Relaxed structures: amorphous Sb25Ge21Se29Te25

A learned potential made each cell by melting and quenching, and DFT then relaxed it at 0 K.

A cell of the glass, with its volume free (Ge20Sb24Se28Te24), relaxed in r2SCAN+rVV10:
96
Lattice="14.4374 0 0 0 14.4374 0 0 0 14.4374" pbc="T T T"
Sb 11.392 6.914 0.143
Te 3.64 9.923 0.167
Sb 6.434 10.266 0.213
Se 3.088 4.152 0.435
Ge 0.81 4.803 0.442
Ge 3.455 6.856 0.434
Se 13.798 10.754 0.498
Te 6.801 13.541 0.477
Sb 4.863 1.218 0.778
Te 10.441 4.095 1.08
Se 9.271 8.016 1.247
Se 11.707 14.027 1.184
Se 0.702 1.27 1.426
Ge 8.16 5.295 2.05
Ge 12.508 11.962 2.058
Ge 1.705 11.96 2.242
Sb 9.285 1.322 2.508
Se 14.42 4.592 2.707
Ge 4.058 9.264 2.704
Se 4.031 6.914 2.904
Ge 0.255 7.148 2.907
Ge 13.302 0.676 3.04
Te 6.918 2.869 3.008
Se 12.2 7.536 3.022
Se 6.253 10.116 2.999
Se 10.73 10.843 3.11
Se 3.385 13.791 3.113
Ge 2.133 1.421 3.318
Ge 11.67 4.811 3.504
Se 14.104 12.686 3.732
Se 8.182 13.769 3.945
Se 2.333 10.253 3.956
Sb 3.73 3.407 4.241
Se 9.225 5.666 4.401
Te 10.848 2.22 4.68
Sb 10.412 12.817 4.836
Se 0.662 1.311 5.27
Sb 7.398 7.837 5.378
Sb 1.103 3.903 5.515
Ge 14.396 7.065 5.459
Ge 11.321 8.108 5.476
Ge 4.054 13.434 5.496
Sb 8.109 3.622 5.679
Se 13.53 9.45 5.655
Sb 6.446 11.738 5.741
Te 5.904 5.554 6.117
Te 4.549 1.539 6.219
Te 9.115 10.913 6.46
Se 12.45 6.105 6.572
Se 5.615 9.457 6.73
Te 1.81 12.319 6.734
Te 2.174 7.743 6.825
Se 12.99 2.606 7.641
Te 9.628 0.387 7.753
Ge 8.707 7.354 7.839
Se 1.976 3.671 8.138
Te 9.56 4.835 8.215
Sb 14.434 9.604 8.166
Se 12.49 11.736 8.195
Te 5.736 13.203 8.249
Sb 3.462 5.871 8.575
Se 10.61 8.838 8.568
Sb 3.816 11.218 8.647
Sb 1.417 14.358 8.736
Ge 11.782 1.053 9.012
Sb 9.006 12.559 9.332
Te 5.514 3.353 9.384
Sb 12.715 7.54 9.43
Ge 13.327 13.609 9.432
Sb 14.109 3.836 9.653
Te 6.7 7.391 9.71
Sb 7.667 4.785 10.418
Ge 11.334 11.254 10.524
Te 2.517 12.681 10.79
Se 0.87 1.9 11.007
Te 2.155 6.715 10.985
Te 11.338 2.51 11.175
Se 8.418 14.258 11.341
Sb 4.432 0.457 11.501
Te 13.566 9.439 11.46
Te 5.949 10.797 11.601
Sb 8.584 8.749 11.695
Se 12.876 13.066 11.758
Te 10.395 6.49 11.93
Sb 4.068 3.948 12.032
Sb 4.74 6.706 12.186
Ge 6.428 13.273 12.304
Sb 13.482 1.643 12.888
Ge 10.551 13.794 12.995
Te 6.291 2.532 13.146
Se 13.614 4.233 13.267
Te 9.946 11.146 13.445
Se 3.054 0.142 13.666
Ge 12.085 9.516 13.707
Sb 7.298 7.54 14.019
Te 0.737 7.339 14.33

A cell of the glass, with its volume free (Ge22Sb26Se30Te26), relaxed in r2SCAN+rVV10:
104
Lattice="14.7935 0 0 0 14.7935 0 0 0 14.7935" pbc="T T T"
Sb 4.21 14.599 0.13
Sb 11.249 3.001 0.197
Sb 3.379 4.711 0.165
Te 4.864 7.992 0.395
Sb 7.864 8.991 0.645
Ge 2.785 10.911 0.921
Se 13.935 0.279 0.979
Te 1.078 7.933 1.04
Te 8.89 1.604 1.075
Ge 7.285 11.695 1.244
Se 10.659 5.2 1.605
Te 10.725 9.459 1.609
Te 3.007 2.332 1.709
Sb 7.381 3.87 1.672
Se 14.528 4.195 1.819
Se 10.716 13.329 1.775
Sb 13.522 6.607 1.986
Te 2.316 13.433 2.003
Ge 12.927 13.692 2.609
Te 6.405 14.599 2.689
Sb 7.202 7.382 2.937
Ge 9.502 11.407 3.071
Te 14.366 11.621 3.232
Sb 5.382 2.454 3.294
Se 3.999 5.895 3.328
Ge 2.261 7.605 3.308
Sb 11.737 2.533 3.746
Te 3.241 10.046 3.71
Sb 1.014 4.143 4.136
Sb 4.442 13.086 4.113
Se 9.256 8 4.372
Ge 5.651 9.124 4.36
Se 12.224 0.102 4.589
Sb 12.529 9.982 4.71
Te 1.095 0.774 4.769
Se 0.615 6.815 4.796
Te 6.974 11.255 4.932
Se 10.753 11.72 5.199
Se 9.699 2.709 5.359
Sb 8.981 0.23 5.624
Ge 4.682 5.77 5.648
Sb 3.794 0.713 5.758
Te 13.422 3.839 5.754
Te 6.995 4.681 5.838
Se 4.899 8.013 6.431
Se 3.247 4.037 6.493
Sb 8.334 7.086 6.649
Sb 14.064 1.027 6.93
Se 6.809 0.682 6.987
Se 10.578 5.79 6.998
Se 13.588 10.186 7.117
Sb 13.033 7.372 7.589
Ge 13.787 12.753 7.581
Te 5.313 11.438 7.762
Se 1.476 12.549 7.847
Ge 7.437 13.269 8.09
Te 10.335 14.423 8.108
Te 9.544 10.239 8.303
Se 2.593 9.374 8.414
Sb 3.29 14.618 8.544
Te 0.398 5.718 8.732
Ge 7.103 9.073 8.945
Te 1.135 1.61 9
Ge 2.996 3.967 8.994
Se 8.576 3.259 9.14
Te 12.579 3.232 9.258
Se 4.444 6.329 9.416
Ge 10.206 5.118 9.452
Ge 10.364 1.8 9.569
Se 4.747 2.158 9.565
Ge 2.221 7.396 9.63
Ge 1.676 11.1 9.798
Se 12.407 7.651 10.061
Te 12.794 12.652 10.083
Se 8.486 7.015 10.21
Ge 10.228 8.648 10.189
Ge 5.347 11.856 10.306
Se 6.706 13.815 10.499
Sb 14.256 10.549 11.299
Se 6.835 10.178 11.364
Se 3.254 11.952 11.406
Sb 8.948 11.8 11.471
Sb 13.419 0.671 11.798
Ge 4.562 6.002 11.849
Ge 3.975 2.109 11.89
Sb 13.005 4.675 11.86
Te 10.562 0.733 11.995
Te 1.53 7.823 12.139
Sb 2.488 4.296 12.261
Se 10.394 9.685 12.316
Se 6.714 5.206 12.491
Sb 10.212 4.284 12.621
Sb 4.257 8.566 12.554
Te 2.316 0.298 12.77
Se 5.978 1.699 13.179
Se 14.028 2.784 13.327
Te 0.25 11.821 13.688
Ge 13.063 13.69 13.898
Te 13.12 7.09 13.973
Se 8.697 12.644 13.988
Ge 5.841 3.859 14.28
Sb 10.288 6.696 14.266
Te 5.06 11.798 14.393
Ge 11.124 11.832 14.577

A cell of the glass, with its volume free (Ge20Sb24Se28Te24), relaxed in r2SCAN+rVV10:
96
Lattice="14.3747 0 0 0 14.3747 0 0 0 14.3747" pbc="T T T"
Se 11.748 4.797 0.123
Ge 12.49 7.065 0.251
Te 13.706 10.924 0.35
Se 5.123 4.139 0.419
Ge 7.291 9.726 0.724
Te 3.568 1.008 1.046
Te 6.279 12.114 1.006
Sb 8.76 13.464 1.193
Ge 1.338 14.008 1.165
Se 3.244 10.423 1.467
Sb 6.478 6.417 1.58
Te 9.707 2.154 1.748
Ge 0.182 6.766 1.678
Te 10.87 8.606 1.682
Sb 0.846 4.107 1.934
Sb 10.084 4.87 2.283
Te 13.712 0.767 2.427
Ge 3.565 4.353 2.356
Ge 1.923 12.089 2.574
Sb 14.087 10.703 3.13
Te 7.513 8.781 3.206
Se 4.466 6.405 3.293
Se 9.68 12.032 3.314
Se 4.376 2.634 3.908
Sb 1.686 7.637 3.917
Ge 12.29 7.102 3.96
Sb 5.26 10.457 4
Se 3.421 13.258 3.997
Se 6.863 0.346 4.136
Te 12.266 4.378 4.061
Sb 12.82 13.104 4.183
Se 7.904 4.44 4.331
Se 1.784 5.183 4.765
Ge 1.808 0.762 4.886
Ge 8.316 13.011 5.027
Ge 7.805 2.276 5.257
Te 10.089 7.649 5.404
Se 13.995 7.722 5.787
Te 10.253 1.599 5.861
Se 0.6 12.958 5.891
Te 3.499 9.26 5.954
Se 11.57 10.878 6.033
Se 6.576 11.583 5.992
Sb 4.173 3.763 6.272
Ge 14.253 5.25 6.543
Sb 9.892 5.125 6.552
Se 6.947 7.85 6.691
Te 13.595 2.053 6.92
Se 3.106 1.448 7.128
Ge 9.431 13.814 7.113
Ge 4.648 7.154 7.362
Te 6.588 2.752 7.52
Ge 7.746 9.969 7.717
Ge 11.511 12.605 7.69
Ge 13.709 13.887 7.733
Sb 11.997 9.018 7.889
Te 3.552 11.63 8.181
Sb 7.769 5.718 8.469
Te 11.989 5.659 8.583
Te 0.324 9.685 8.578
Te 1.651 5.285 8.659
Se 7.817 13.923 8.817
Sb 1.258 2.53 8.937
Sb 11.228 2.871 9.169
Ge 5.601 10.25 9.155
Se 4.597 8.121 9.614
Te 11.07 11.074 9.782
Se 8.985 7.682 9.925
Sb 3.365 13.791 9.957
Sb 0.451 13.849 10.148
Se 9.002 3.762 10.263
Se 11.101 0.236 10.719
Sb 13.99 11.094 10.892
Te 3.794 2.55 11.318
Te 13.047 3.384 11.291
Sb 10.554 6.048 11.31
Sb 8.902 13.211 11.302
Se 6.297 5.165 11.513
Te 6.175 11.228 11.576
Te 2.379 10.146 11.805
Ge 6.981 7.571 11.863
Te 12.642 8.022 12.184
Sb 3.787 12.495 12.491
Sb 3.977 5.143 12.575
Te 7.415 0.76 12.792
Sb 11.764 1.421 12.939
Se 0.789 14.311 13.203
Ge 2.27 1.862 13.334
Sb 9.245 2.858 13.351
Se 8.785 6.737 13.5
Sb 9.573 9.376 13.608
Se 1.095 3.903 13.674
Se 10.334 12.284 13.925
Se 1.759 7.334 14.27
Se 5.485 8.259 14.335
Ge 1.586 9.682 14.275

A cell of the glass, with its volume free (Ge22Sb26Se30Te26), relaxed in r2SCAN+rVV10:
104
Lattice="14.8759 0 0 0 14.8759 0 0 0 14.8759" pbc="T T T"
Se 13.736 11.432 0.068
Se 8.549 12.284 0.294
Sb 6.028 2.078 0.632
Ge 13.651 9.045 0.939
Te 2.629 13.36 0.932
Te 7.575 7.363 1.094
Te 1.816 5.101 1.273
Te 13.401 2.144 1.386
Sb 4.631 6.24 1.372
Se 5.266 10.429 1.412
Te 11.027 9.688 1.459
Sb 6.339 12.843 1.612
Ge 10.446 6.881 1.828
Sb 1.355 2.406 1.932
Se 7.798 0.769 2.039
Ge 5.741 4.034 2.401
Te 13.155 6.09 2.447
Te 9.912 4.001 2.475
Te 11.265 13.451 2.632
Ge 6.423 8.991 2.927
Ge 13.414 11.762 2.868
Te 0.899 9.364 3.422
Se 0.17 13.535 3.56
Se 4.748 7.392 3.719
Sb 13.025 0.291 3.923
Se 4.203 2.854 3.853
Se 7.22 12.533 4.046
Ge 13.453 8.211 4.087
Ge 8.289 10.316 4.134
Sb 7.71 4.312 4.183
Ge 11.181 9.512 4.174
Ge 11.549 5.055 4.43
Sb 7.291 1.444 4.584
Se 10.107 7.242 4.646
Te 0.419 3.348 4.705
Sb 2.838 4.87 4.805
Te 10.013 1.321 5.339
Se 4.08 10.918 5.313
Ge 2.083 9.657 5.756
Ge 13.286 11.504 5.761
Sb 10.114 13.49 6.095
Te 3.457 0.283 6.434
Sb 0.739 0.953 6.367
Se 12.702 13.823 6.441
Te 13.794 7.155 6.456
Te 7.851 10.497 6.884
Te 6.863 6.769 6.973
Se 2.416 7.709 6.976
Ge 11.057 7.199 7.158
Se 11.456 10.461 7.267
Te 10.184 4.561 7.383
Ge 5.2 10.556 7.397
Te 0.706 11.369 7.382
Sb 12.709 3.205 7.575
Te 3.349 4.499 7.559
Te 6.956 2.36 7.912
Ge 4.358 2.121 8.046
Sb 8.585 8.249 8.609
Te 4.97 12.815 8.741
Se 0.494 1.848 8.779
Ge 6.279 4.89 8.801
Sb 4.383 8.452 8.869
Te 9.806 14.025 8.917
Sb 13.959 9.546 8.972
Sb 14.327 5.201 9.063
Sb 12.797 0.781 9.212
Sb 10.739 11.413 9.632
Te 12.221 6.886 9.97
Sb 2.676 10.399 10.197
Se 3.721 1.498 10.301
Sb 10.599 4.611 10.425
Se 0.888 8.56 10.628
Sb 6.72 9.331 10.595
Se 13.159 11.547 10.556
Se 4.257 5.328 10.703
Te 8.035 5.673 10.837
Sb 6.772 12.181 10.802
Se 12.077 1.919 11.419
Ge 4.89 3.185 11.57
Te 0.067 4.161 11.725
Sb 7.563 2.585 11.933
Te 1.014 13.117 12.163
Se 10.739 13.138 12.539
Se 9.555 8.39 12.61
Ge 3.823 9.972 12.592
Sb 2.414 5.616 12.678
Se 6.947 0.111 12.935
Se 5.151 11.99 12.939
Ge 12.001 0.249 13.139
Se 5.005 7.95 13.109
Se 11.118 4.759 13.24
Te 13.251 7.874 13.38
Sb 3.049 14.702 13.355
Se 3.709 3.558 13.659
Sb 7.306 9.281 13.705
Ge 9.01 14.2 13.836
Se 1.123 1.619 13.858
Ge 13.544 5.153 13.968
Ge 10.819 7.034 14.131
Se 7.555 3.753 14.254
Se 2.175 9.617 14.325
Ge 1.149 11.721 14.388
Se 10.316 1.169 14.594
Sb 14.219 14.757 14.676

A cell of the glass, with its volume free (Ge20Sb24Se28Te24), relaxed in r2SCAN+rVV10:
96
Lattice="14.3527 0 0 0 14.3527 0 0 0 14.3527" pbc="T T T"
Sb 10.535 9.914 0.157
Sb 12.62 14.328 0.26
Se 5.391 1.537 0.373
Sb 11.063 4.684 0.435
Ge 7.018 12.104 0.511
Te 7.775 9.62 0.774
Sb 0.46 1.821 0.856
Se 8.544 13.919 1.046
Te 2.604 4.526 1.14
Sb 3.015 8.018 1.19
Te 2.308 14.193 1.712
Sb 14.281 10.807 2.037
Se 8.54 6.437 2.14
Se 11.095 2.678 2.186
Se 5.35 12.119 2.229
Te 11.171 11.617 2.35
Se 2.509 10.246 2.411
Se 11.957 7.501 2.492
Sb 7.115 0.54 2.984
Sb 8.635 3.022 3.165
Te 5.299 4.13 3.153
Ge 14.276 2.909 3.446
Se 5.347 8.216 3.353
Ge 0.678 13.052 3.422
Ge 6.728 6.256 3.706
Ge 11.772 9.502 3.844
Sb 6.869 10.569 3.781
Ge 10.158 6.692 3.921
Te 13.152 0.477 4.028
Te 1.14 6.953 4.351
Se 2.057 2.192 4.573
Te 8.659 13.349 4.883
Te 9.553 8.949 5.162
Sb 3.332 4.325 5.266
Sb 14.042 9.671 5.34
Se 1.806 12.642 5.521
Sb 10.052 2.3 5.572
Sb 3.239 9.034 5.593
Se 7.613 5.959 5.838
Sb 4.512 0.542 6.051
Te 5.298 11.222 6.132
Se 12.512 11.785 6.135
Sb 10.419 5.141 6.163
Te 13.042 3.91 6.377
Ge 0.002 6.122 6.534
Sb 14.157 13.751 6.773
Ge 7.092 14.34 6.782
Se 4.834 2.985 6.964
Te 4.644 7.053 7.09
Te 12.607 7.947 7.068
Ge 6.661 8.931 7.348
Se 8.11 2.217 7.406
Sb 10.088 12.055 7.659
Se 1.939 9.674 7.774
Se 1.586 5.679 8.294
Se 11.249 14.288 8.329
Te 3.733 13.965 8.608
Te 8.883 7.397 8.841
Se 0.426 2.104 9.048
Te 7.591 13.005 9.069
Ge 2.91 7.888 9.17
Sb 9.213 1.133 9.65
Sb 3.075 2.162 9.606
Se 10.908 10.501 9.643
Se 10.578 3.797 9.743
Te 0.343 12.371 9.692
Ge 11.3 6.352 9.764
Te 5.721 9.645 9.79
Ge 14.269 5.502 10.235
Se 13.848 8.048 10.423
Ge 0.269 0.467 10.748
Te 6.28 2.411 10.79
Sb 6.768 5.397 11.048
Ge 8.835 11.046 11.04
Ge 12.219 12.32 11.011
Sb 7.85 8.408 11.255
Sb 2.688 10.458 11.349
Ge 9.291 4.651 11.573
Se 1.986 5.373 11.655
Te 12.346 1.001 11.948
Te 2.457 0.803 12.114
Se 10.597 6.588 12.181
Ge 0.504 9.149 12.231
Te 5.971 12.589 12.504
Se 13.089 10.686 12.849
Ge 7.093 0.868 13.054
Se 9.925 12.015 13.053
Te 4.401 9.008 13.209
Se 9.489 3.122 13.418
Sb 4.329 3.5 13.356
Se 13.269 4.001 13.443
Ge 0.874 5.388 13.731
Ge 3.617 11.647 13.682
Te 6.202 5.556 13.816
Sb 0.48 12.536 14.106
Se 0.481 7.783 14.349

A cell of the glass, with its volume free (Ge22Sb26Se30Te26), relaxed in r2SCAN+rVV10:
104
Lattice="14.8826 0 0 0 14.8826 0 0 0 14.8826" pbc="T T T"
Te 0.19 12.053 0.016
Se 2.447 7.876 0.24
Ge 9.338 10.752 0.178
Sb 11.026 12.864 0.366
Ge 4.646 5.115 0.648
Sb 8.074 2.843 0.811
Sb 8.905 5.612 0.865
Te 4.188 11.308 0.851
Sb 14.093 3.815 1.07
Te 6.532 7.102 1.053
Ge 13.068 11.4 1.526
Te 13.815 1.098 1.595
Se 14.075 7.337 1.653
Se 3.106 14.788 1.715
Ge 12.365 8.999 1.774
Ge 3.907 8.804 2.032
Se 7.891 10.451 2.054
Ge 1.615 3.529 2.192
Ge 2.094 12.462 2.3
Te 5.77 3.314 2.413
Te 2.998 5.658 2.892
Se 9.854 13.97 2.898
Sb 12.111 4.585 3.048
Se 1.842 9.702 3.316
Ge 8.102 12.473 3.285
Se 6.283 13.967 3.265
Se 11.233 2.153 3.447
Te 9.059 5.566 3.768
Sb 2.746 1.698 3.851
Se 11.272 8.841 3.889
Sb 0.367 7.424 4.041
Te 13.642 12.035 4.013
Ge 4.245 12.87 4.087
Sb 6.224 5.784 4.216
Sb 8.886 2.679 4.552
Ge 13.437 9.483 4.726
Se 0.552 0.507 4.75
Te 5.297 10.533 5.118
Te 13.825 4.926 5.207
Se 8.77 11.62 5.471
Ge 10.16 13.802 5.603
Sb 2.523 10.224 5.794
Se 2.235 3.623 6.083
Se 6.207 3.907 6.112
Se 8.023 0.216 6.229
Se 7.291 7.733 6.173
Se 4.016 14.284 6.151
Ge 0.025 2.425 6.411
Te 2.724 7.568 6.65
Ge 1.653 13.835 6.626
Se 10.046 3.374 6.78
Ge 6.714 12.342 6.874
Te 10.96 6.782 7.085
Te 13.569 9.779 7.372
Ge 8 4.296 7.647
Ge 5.445 8.677 7.67
Sb 13.37 12.693 7.734
Sb 3.64 2.313 7.91
Ge 8.522 6.684 7.962
Sb 10.702 9.507 7.967
Se 10.93 12.633 8.533
Te 1.351 0.818 8.671
Sb 8.751 0.814 8.705
Te 14.437 6.452 8.71
Te 7.437 10.443 8.766
Se 3.547 10.652 9.066
Ge 2.113 12.833 9.296
Se 7.278 2.867 9.369
Sb 1.547 8.429 9.385
Te 5.578 6.462 9.496
Sb 0.161 3.867 9.615
Te 3.003 4.088 10.035
Se 14.61 12.373 9.994
Te 6.545 14.329 9.976
Se 11.971 3.107 10.163
Sb 11.663 6.202 10.462
Sb 8.067 7.717 10.477
Se 10.983 8.878 10.479
Sb 5.316 11.274 10.863
Sb 11.874 14.403 11.003
Sb 3.399 7.07 11.215
Ge 9.434 11.387 11.292
Te 9.166 5.577 11.92
Ge 8.249 13.612 11.891
Se 9.734 0.657 11.953
Te 14.856 8.829 12.034
Te 2.882 12.926 11.958
Sb 3.557 0.769 12.213
Ge 12.741 2.961 12.328
Se 4.694 9.099 12.364
Te 0.103 4.421 12.463
Te 11.832 11.97 12.577
Sb 13.255 6.723 12.933
Se 13.344 0.704 12.965
Se 8.122 10.241 13.082
Te 6.798 2.959 13.204
Sb 2.325 10.051 13.774
Se 7.052 13.554 13.967
Se 11.384 3.628 14.136
Sb 5.506 0.718 14.361
Sb 1.628 0.644 14.523
Te 10.742 8.54 14.723
Ge 11.545 1.118 14.862
Se 2.567 3.058 14.871
